Relaxed structures: amorphous In14Ag9As5Se72

A learned potential made each cell by melting and quenching, and DFT then relaxed it at 0 K.

A cell of the glass, with its volume free (9 Ag, 5 As, 14 In and 72 Se atoms), relaxed in r2SCAN+rVV10:
100
Lattice="13.928 0 0 0 13.928 0 0 0 13.928" pbc="T T T"
Se 6.064 7.621 0.096
Ag 13.611 8.14 0.13
Se 8.293 6.785 0.303
Se 2.414 0.737 0.462
Se 13.795 4.242 0.504
Se 6.978 0.465 0.584
As 9.81 9.854 0.674
Se 3.754 12.803 0.801
As 11.488 5.05 1.06
Se 2.843 6.906 1.154
Se 1.553 9.961 1.159
In 7.493 3.164 1.305
Ag 0.01 0.21 1.52
Se 11.041 13.564 1.522
In 3.774 4.497 1.804
Se 12.014 7.126 2.126
Se 8.263 5.566 2.281
Se 9.668 11.73 2.251
Se 4.482 9.954 2.438
Se 0.784 11.715 2.468
Se 6.711 10.806 2.607
Ag 0.94 7.963 2.796
Se 2.552 2.393 2.932
Ag 13.913 2.87 3.016
Se 11.352 3.58 2.98
Se 4.556 7.704 3.335
Se 12.622 10.834 3.284
Se 8.481 0.437 4.145
Se 7.528 2.642 4.106
Se 5.06 4.957 4.134
Se 4.299 13.682 4.05
Se 13.066 0.563 4.226
In 12.167 5.792 4.474
Se 1.029 5.963 4.501
Se 13.442 9.286 4.779
In 5.981 11.925 4.834
Se 3.342 3.553 5.05
Se 9.518 8.592 5.045
Se 7.216 8.35 5.195
In 5.294 1.705 5.29
Se 0.948 13.555 5.296
In 2.851 7.643 5.437
Se 2.564 10.3 5.428
Se 10.92 12.509 5.584
Se 13.233 3.785 6.027
Se 10.255 6.565 6.032
As 9.165 0.133 6.446
Se 4.561 10.593 6.662
Se 11.458 2.306 6.76
Ag 0.405 10.719 6.848
Se 1.703 1.231 6.916
Se 7.47 12.335 7.062
Se 12.071 11.904 7.521
Se 4.122 7.044 7.626
Se 6.278 1.923 7.681
In 6.677 8.318 7.803
Se 10.058 3.751 7.993
In 0.348 5.003 8.103
Se 2.647 3.764 8.23
Se 0.152 7.564 8.154
Se 9.187 9.875 8.3
Ag 12.499 0.383 8.35
As 5.784 13.659 8.462
Se 11.126 8.484 8.59
Se 8.023 6.177 8.671
Se 1.145 0.297 8.996
Se 1.943 10.973 9.029
In 2.403 8.304 9.205
Ag 8.715 1.979 9.362
Se 5.854 9.485 10.103
Se 5.259 4.836 10.267
As 2.922 4.855 10.317
Se 7.288 13.743 10.293
Se 11.22 1.285 10.474
Se 13.419 4.376 10.526
Se 11.225 5.341 10.62
Se 0.245 11.102 10.69
Se 11.512 9.155 10.837
In 8.543 9.424 10.789
Se 8.363 6.744 10.927
Se 3.849 1.258 10.972
In 13.886 1.636 11.096
In 5.617 7.14 11.453
Se 10.5 13.184 11.46
Se 7.87 3.4 11.56
Se 2.466 2.921 11.848
Se 3.023 8.248 11.809
Se 0.813 12.975 12.072
Se 11.571 7.033 12.204
In 6.054 1.58 12.275
Se 4.328 11.967 12.675
Se 1.583 6.63 12.911
Se 8.427 10.973 12.918
Se 9.499 3.059 13.261
Ag 12.505 12.692 13.343
In 9.388 0.398 13.527
Ag 5.959 10.226 13.595
Se 11.923 10.151 13.611
Se 13.081 2.077 13.751
Se 5.384 3.912 13.835

A cell of the glass, with its volume free (9 Ag, 5 As, 14 In and 72 Se atoms), relaxed in r2SCAN+rVV10:
100
Lattice="13.9812 0 0 0 13.9812 0 0 0 13.9812" pbc="T T T"
Se 6.329 8.37 0.12
Se 11.701 10.165 0.08
Se 2.67 0.469 0.28
Ag 1.004 9.879 0.466
As 11.269 1.564 0.71
Ag 2.096 2.931 0.719
Se 6.628 5.191 0.954
Se 3.424 11.264 1.181
Se 7.473 12.404 1.165
Ag 6.262 0.819 1.316
Se 1.234 5.361 1.297
Se 11.156 5.898 1.259
Ag 4.299 7.492 1.41
Se 10.918 13.327 1.639
Se 13.395 2.006 1.666
Se 6.197 3.291 2.301
In 8.755 5.94 2.433
Se 2.683 6.231 2.947
Se 7.872 8.479 2.947
Se 0.426 9.183 2.853
In 13.188 4.343 2.953
Se 2.363 2.175 3.142
Se 12.148 7.043 3.21
In 4.387 10.407 3.427
Se 10.684 10.351 3.433
Se 4.63 13.871 3.406
Se 9.446 13.945 3.379
Se 5.665 7.996 3.577
Se 12.949 10.901 3.626
Se 8.843 3.57 3.691
In 4.059 3.97 3.84
Se 6.159 12.176 4.144
Se 11.138 3.327 4.43
Se 10.442 6.963 4.896
Se 2.289 10.169 4.906
Se 0.785 4.067 5.143
Se 10.738 0.332 5.271
Se 4.649 1.217 5.426
Se 0.743 13.783 5.515
Se 5.19 5.303 5.831
Se 6.973 1.401 5.857
Ag 7.582 4.209 5.93
In 10.302 9.829 6.014
Se 7.563 9.79 6.129
Se 13.143 9.521 6.382
In 11.413 4.964 6.495
Se 13.91 5.783 6.609
Se 3.666 11.061 6.672
Se 10.641 12.498 6.878
In 13.259 12.102 6.954
Se 7.313 13.282 7.008
Ag 2.95 13.727 7.119
As 8.372 6.904 7.262
Se 2.547 7.766 7.419
In 0.345 1.213 7.666
Se 4.483 8.955 7.75
Se 9.235 4.727 7.942
Se 12.104 2.593 8.139
Se 7.093 10.679 8.244
Se 2.528 2.47 8.278
Se 10.102 8.275 8.301
In 5.098 5.039 8.426
Ag 1.767 11.453 8.494
Se 13.087 8.475 8.609
Ag 1.17 4.843 8.843
Se 9.463 1.398 8.871
Se 6.799 6.977 9.042
Se 1.323 8.886 9.205
Se 13.924 13.148 9.292
Se 4.577 13.485 9.252
Se 7.672 13.888 9.256
Se 5.899 2.928 9.835
Se 13.17 3.518 10.048
Se 10.668 11.733 10
Se 3.26 5.974 10.058
In 8.853 9.906 10.198
Se 3.73 11.667 10.396
In 3.591 1.666 10.663
As 11.741 5.42 10.704
In 10.024 1.867 11.395
Se 6.982 11.56 11.64
Se 5.662 8.012 11.836
Se 6.074 4.075 11.89
Se 13.641 6.144 11.928
Se 9.311 8.045 12.016
Se 3.589 9.104 12.029
In 11.993 11.985 12.144
Se 2.209 12.814 12.141
Se 2.134 3.372 12.174
As 3.87 5.095 12.229
Se 0.559 11.053 12.17
Se 10.303 4.288 12.304
Se 12.187 0.685 12.545
Se 7.978 0.995 12.757
Ag 12.726 8.217 12.886
Se 4.632 0.598 13.029
As 8.658 12.685 13.042
Se 2.462 7.698 13.592
In 5.618 11 13.84
Se 9.411 9.434 13.895

A cell of the glass, with its volume free (9 Ag, 5 As, 14 In and 72 Se atoms), relaxed in r2SCAN+rVV10:
100
Lattice="13.9448 0 0 0 13.9448 0 0 0 13.9448" pbc="T T T"
In 9.129 11.918 0.113
In 4.051 1.044 0.428
Se 11.04 1.26 0.549
Se 6.391 5.663 0.571
Se 6.675 11.028 0.675
Ag 0.677 13.38 0.841
Se 11.105 10.156 0.915
Se 6.347 2.167 0.99
Se 3.291 9.645 1.117
In 6.859 8.276 1.212
Ag 0.633 3.976 1.565
Ag 3.844 5.992 1.575
In 0.263 7.971 1.643
Se 9.846 4.142 1.706
Se 11.635 7.221 1.728
Se 3.286 3.488 1.967
Se 2.963 13.304 2.164
Se 9.505 13.483 2.162
Se 11.989 4.947 2.36
As 12.359 11.736 2.416
Se 0.14 1.453 2.52
Se 4.496 8.282 2.666
Se 0.45 10.378 2.739
Se 6.248 12.024 2.853
Se 8.714 8.058 3.03
Se 1.335 6.111 3.104
Ag 6.565 1.16 3.395
Se 8.508 11.869 3.686
Se 12.077 1.723 3.801
Se 6.773 4.952 3.874
In 2.243 0.966 4.174
As 3.806 3.955 4.346
Se 8.894 1.72 4.641
As 7.252 8.815 4.702
Se 11.56 11.509 4.669
Se 3.389 10.701 4.977
Se 4.619 1.784 5.058
Se 5.908 6.756 5.111
Se 1.546 3.512 5.233
Ag 12.143 4.11 5.246
Se 13.755 6.383 5.215
Se 12.358 8.157 5.186
Ag 0.485 9.894 5.328
Se 4.864 12.42 5.62
In 12.601 13.8 5.594
In 7.946 3.767 5.933
Se 9.902 5.568 6.002
Se 2.418 7.667 6.036
In 8.831 13.456 6.128
Se 1.196 13.677 6.331
Se 8.995 8.851 6.375
Se 4.078 9.248 6.75
Se 4.615 4.87 7.3
Se 8.522 10.941 7.365
In 1.354 2.185 7.568
Se 11.004 13.881 7.599
Se 12.783 3.004 7.651
Se 13.636 9.754 7.808
Se 7.031 0.244 7.885
In 5.958 11.777 7.974
Se 6.652 4.073 8.21
Ag 11.86 11.547 8.202
Se 10.446 5.442 8.298
In 2.266 6.481 8.449
Se 1.58 10.908 8.706
Se 3.044 3.886 8.874
Se 13.694 6.489 8.935
Se 3.799 13.477 9.182
Se 9.131 6.955 9.529
Se 4.054 8.027 9.548
Se 13.448 4.284 9.598
Se 10.471 8.854 9.629
Ag 8.494 0.029 10.031
Se 0.469 0.96 10.333
Se 10.547 2.021 10.306
Se 8.777 3.563 10.41
Se 2.457 9.544 10.454
Se 6.048 10.905 10.453
Se 11.494 12.286 10.931
In 1.919 12.743 10.947
As 5.449 13.188 10.928
Se 7.034 2.126 11.291
Se 12.013 8.181 11.35
Se 9.174 11.825 11.377
Se 6.565 6.333 12.265
Se 3.298 2.645 12.4
As 1.142 1.705 12.585
In 11.465 2.986 12.562
Se 7.941 8.231 12.609
In 12.484 10.459 12.552
Se 3.995 12.724 12.797
Se -0.001 3.811 12.855
Se 2.91 6.695 12.995
Se 4.079 8.781 13.046
Se 0.933 11.319 13.017
Se 0.655 7.343 13.082
Ag 10.389 7.255 13.249
Se 7.739 1.144 13.301
Se 9.626 4.675 13.37
Se 12.399 13.668 13.44

A cell of the glass, with its volume free (9 Ag, 5 As, 14 In and 72 Se atoms), relaxed in r2SCAN+rVV10:
100
Lattice="13.9355 0 0 0 13.9355 0 0 0 13.9355" pbc="T T T"
Se 9.555 0.051 0.029
Se 11.52 5.636 0.15
Se 12.936 1.705 0.158
In 1.504 9.729 0.266
Ag 11.707 11.516 0.309
As 9.306 5.069 0.637
Se 3.789 8.389 0.583
Se 11.639 0.072 1.26
Se 2.327 3.868 1.423
Se 5.87 4.768 1.451
Se 5.834 13.84 1.522
As 4.915 11.592 1.565
Se 2.366 0.335 2.019
Se 8.494 7.024 1.968
Se 6.814 10.065 1.995
Se 9.586 3.361 2.409
In 10.682 8.644 2.421
In 0.382 2.242 2.481
Se 13.257 8.022 2.588
Se 0.384 10.209 2.63
Se 3.635 7.584 2.766
Se 10.892 11.271 2.76
Se 7.799 0.23 3.088
In 3.63 2.339 3.337
Se 5.965 3.526 3.415
As 11.805 3.495 3.442
Ag 2.073 5.583 3.372
In 8.412 11.634 3.42
Se 4.201 11.566 3.839
Se 1.634 13.03 3.888
Se 13.355 0.111 4.022
Se 12.028 5.765 3.964
In 9.382 5.883 4.168
In 2.437 9.45 4.357
Se 10.048 0.452 4.669
Se 1.564 3.441 4.759
Se 9.42 8.445 4.955
Se 0.969 7.19 5.147
Se 4.252 0.763 5.592
Se 5.338 6.399 5.587
Se 11.487 2.822 5.803
Se 4.902 8.701 5.818
In 6.693 13.655 5.756
Se 11.775 10.796 5.927
Se 7.618 11.223 5.862
Se 8.591 4.333 6.057
Ag 3.293 4.678 6.526
Se 11.22 8.58 6.537
Ag 12.954 0.466 6.554
Se 2.021 10.738 6.677
Se 8.963 0.732 6.766
Se 5.005 2.663 6.869
Ag 9.857 12.169 7.058
Se 12.054 4.65 7.251
Se 1.641 6.584 7.338
Se 9.786 5.544 7.639
Se 6.464 5.998 7.647
Se 0.147 2.637 7.682
In 13.609 11.134 7.905
In 3.252 8.635 7.964
Se 11.855 13.126 8.546
Se 7.929 9.005 8.689
Se 4.851 11.723 8.717
Se 6.217 13.642 8.654
As 4.541 1.486 9.032
Se 13.119 8.802 8.985
Se 1.428 13.04 9.075
Se 4.973 6.85 9.234
Se 9.462 10.541 9.445
Se 0.052 2.41 9.938
Se 5.972 3.065 10.063
Se 11.761 5.441 10.28
Se 13.628 0.014 10.388
Se 0.137 5.418 10.54
In 5.959 9.364 10.452
Se 11.409 9.454 10.486
Se 3.203 9.361 10.63
Se 9.909 2.753 10.693
Se 8.613 0.74 10.857
In 3.132 11.984 10.865
Se 8.325 6.491 11.206
Se 3.321 6.063 11.673
Se 4.35 0.216 11.803
Se 10.247 13.264 11.796
In 4.282 3.7 12.02
Ag 10.836 7.205 12.022
Se 6.648 11.458 12.012
Ag 8.265 4.118 12.212
Se 13.272 11.286 12.223
Se 2.594 1.728 12.375
Se 6.705 7.615 12.522
Se 0.441 4.373 12.658
Se 0.33 8.027 12.654
Ag 11.205 3.301 12.836
Ag 6.866 0.122 12.988
Se 1.4 12.137 13.098
As 1.759 6.285 13.527
In 7.903 9.798 13.491
Se 6.288 3.139 13.69
Se 10.474 9.26 13.65

A cell of the glass, with its volume free (9 Ag, 5 As, 14 In and 72 Se atoms), relaxed in r2SCAN+rVV10:
100
Lattice="14.0301 0 0 0 14.0301 0 0 0 14.0301" pbc="T T T"
As 13.528 6.309 0.151
Se 6.811 5.647 0.308
Se 4.582 8.693 0.383
Se 1.9 6.058 0.543
As 7.937 0.356 0.844
Se 10.505 13.44 0.811
Se 13.239 8.595 0.913
Se 3.574 12.596 0.874
Ag 9.128 4.451 1.227
Se 1.282 1.789 1.4
In 5.582 10.867 1.491
Se 5.586 1.811 1.678
Ag 2.322 8.468 1.682
Se 7.895 9.508 1.746
As 0.419 13.614 1.9
Se 10.877 5.947 2.282
In 6.047 7.462 2.294
Se 0.982 10.579 2.339
Se 11.301 10.493 2.472
Se 9.783 12.274 2.83
In 2.406 5.088 2.927
Se 2.417 12.476 2.915
Se 5.012 5.093 3.109
Ag 9.976 8.253 3.078
Se 4.823 0.843 3.715
Se 1.935 2.758 3.974
Se 3.973 8.635 3.961
Se 13.379 13.919 4.003
Se 5.243 11.06 4.176
Se 9.267 1.794 4.272
Se 0.736 6.62 4.284
In 13.057 11.296 4.28
Se 11.269 4.919 4.386
Se 6.508 13.347 4.373
Se 7.683 7.398 4.509
Se 9.171 4.042 4.966
Se 8.924 11.256 5.329
In 5.85 5.822 5.62
Se 11.265 8.314 5.61
Se 10.714 0.699 5.762
Se 0.813 10.106 5.786
In 6.951 9.514 6.021
Se 2.526 3.823 6.102
Se 5.774 3.258 6.185
Se 4.279 7.914 6.219
Se 0.761 5.451 6.314
Se 10.968 10.564 6.312
Ag 6.661 0.184 6.861
Se 1.589 1.313 7.375
Se 9.389 13.646 7.379
Se 12.123 3.869 7.477
Se 7.33 2.706 7.839
Se 5.35 10.833 7.766
Ag 2.116 6.951 7.932
Se 7.381 6.03 8.001
Se 0.012 10.11 7.984
Se 3.783 0.923 8.055
In 10.788 7.726 8.145
Se 8.037 8.262 8.336
Se 0.931 13.205 8.496
Se 12.616 13.47 8.483
Se 13.627 7.875 8.616
Se 10.506 5.103 8.664
Se 6.172 12.672 8.934
In 12.228 1.985 9.318
Se 9.544 0.952 9.431
Se 3.252 5.015 9.393
Se 2.853 8.957 9.435
In 5.64 5.715 9.99
Se 11.154 9.816 10.009
Se 0.829 2.58 10.117
Se 6.557 3.061 10.194
In 3.894 2.449 10.281
Ag 8.47 12.727 10.297
Se 4.935 8.523 10.502
Se 8.891 10.212 10.548
Ag 12.048 5.499 10.753
Ag 11.118 13.434 11.023
In 1.17 0.003 11.072
Se 11.209 3.065 11.532
Se 0.447 10.97 11.495
Se 9.39 6.51 11.642
As 2.763 7.988 11.666
Se 3.65 14.003 11.721
Se 13.809 6.956 11.811
Se 7.074 6.855 12.348
Se 0.723 3.384 12.363
In 12.553 9.286 12.408
Se 13.159 0.057 12.685
Se 4.049 3.62 12.698
Se 7.129 13.68 12.681
Se 2.244 10.095 12.766
Se 6.301 11.463 12.889
Ag 6.486 3.075 13.016
Se 10.602 11.78 13.145
As 12.742 2.389 13.228
In 8.592 9.975 13.293
Se 10.348 7.78 13.371
Se 8.773 2.304 13.822
In 3.535 1.331 14.024

A cell of the glass, with its volume free (9 Ag, 5 As, 14 In and 72 Se atoms), relaxed in r2SCAN+rVV10:
100
Lattice="13.9968 0 0 0 13.9968 0 0 0 13.9968" pbc="T T T"
Se 6.077 4.344 0.053
Ag 9.28 8.239 0.072
Se 0.288 0.43 0.241
As 13.122 3.443 0.202
In 2.006 8.888 0.17
Se 5.453 13.676 0.245
Se 7.821 10.496 0.3
Se 1.788 12.554 0.459
In 5.074 6.959 0.683
Se 4.38 9.529 1.053
Se 11.179 6.67 1.162
Se 13.807 9.702 1.371
Se 0.44 4.744 1.72
Se 7.989 1.146 1.954
Se 3.24 1.914 1.976
Se 7.492 7.546 2.024
Se 10.294 0.818 2.27
Se 5.128 12.742 2.29
In 8.976 5.355 2.372
Se 10.632 12.05 2.432
Ag 5.142 3.532 2.497
Se 10.965 3.241 2.647
Se 3.844 5.814 2.802
In 8.786 10.01 2.786
In 0.957 2.702 3.232
Se 4.168 0.55 3.657
Ag 4.73 9.868 3.674
Se 0.192 0.312 3.754
Se 11.024 8.606 3.769
Se 7.261 3.886 3.868
As 4.983 7.165 4.335
Se 1.494 7.641 4.417
Se 2.577 11.308 4.423
Se 10.744 6.357 4.483
Se 7.1 10.512 4.704
Se 11.239 12.012 4.746
In 11.9 0.588 4.928
Se 0.779 9.862 4.914
Se 10.672 2.985 4.98
Se 0.924 4.184 5.438
Se 6.576 5.542 5.395
Se 8.153 8.541 5.892
Se 3.139 7.129 6.009
Ag 11.907 9.108 6.177
Ag 1.095 0.264 6.295
Se 8.405 13.87 6.265
Ag 12.484 4.264 6.355
Se 5.097 12.911 6.373
Se 4.072 3.301 6.671
Se 10.005 6.506 6.729
Ag 8.701 4.195 6.848
Se 2.817 12.326 6.904
Se 1.777 2.782 7.155
Se 12.55 0.658 7.457
Se 13.668 7.584 7.548
Se 7.844 1.795 7.577
As 1.273 9.539 7.618
In 5.265 1.238 7.685
In 10.492 13.112 7.73
Se 8.527 9.765 7.86
Ag 7.083 12.072 7.955
Se 10.836 10.505 8.157
Se 5.171 6.284 8.369
Se 5.436 8.646 8.494
Se 0.043 11.232 8.468
Se 12.27 4.397 8.946
Se 7.242 5.38 9.025
Se 10.34 3.194 9.637
Se 2.942 13.013 9.617
Se 1.081 0.47 9.73
As 12.653 8.221 9.684
Se 11.142 6.374 9.936
Se 4.824 0.364 10.116
Se 3.28 9.139 10.07
Se 9.765 13.737 10.187
In 7.194 8.938 10.545
Se 7.205 11.521 10.556
As 11.519 1.346 10.709
Se 3.694 4.079 10.685
Se 7.353 1.948 11.106
In 3.615 6.768 11.221
In 6.311 4.322 11.328
Se 0.267 7.354 11.305
In 9.819 11.217 11.332
Se 9.677 8.507 11.423
Se 1.267 9.493 11.588
Se 13.877 3.747 11.961
In 1.386 1.593 12.063
Se 6.121 7.147 12.111
Se 12.438 11.202 12.202
Se 3.552 2.865 12.748
Se 10.945 1.415 13.036
Se 3.477 12.842 12.971
In 8.368 1.94 13.459
Se 11.364 5.065 13.469
Se 2.554 6.389 13.576
Se 12.206 9.334 13.681
Se 9.139 12.337 13.706
Se 8.544 4.617 13.765
Ag 11.947 13.099 13.87
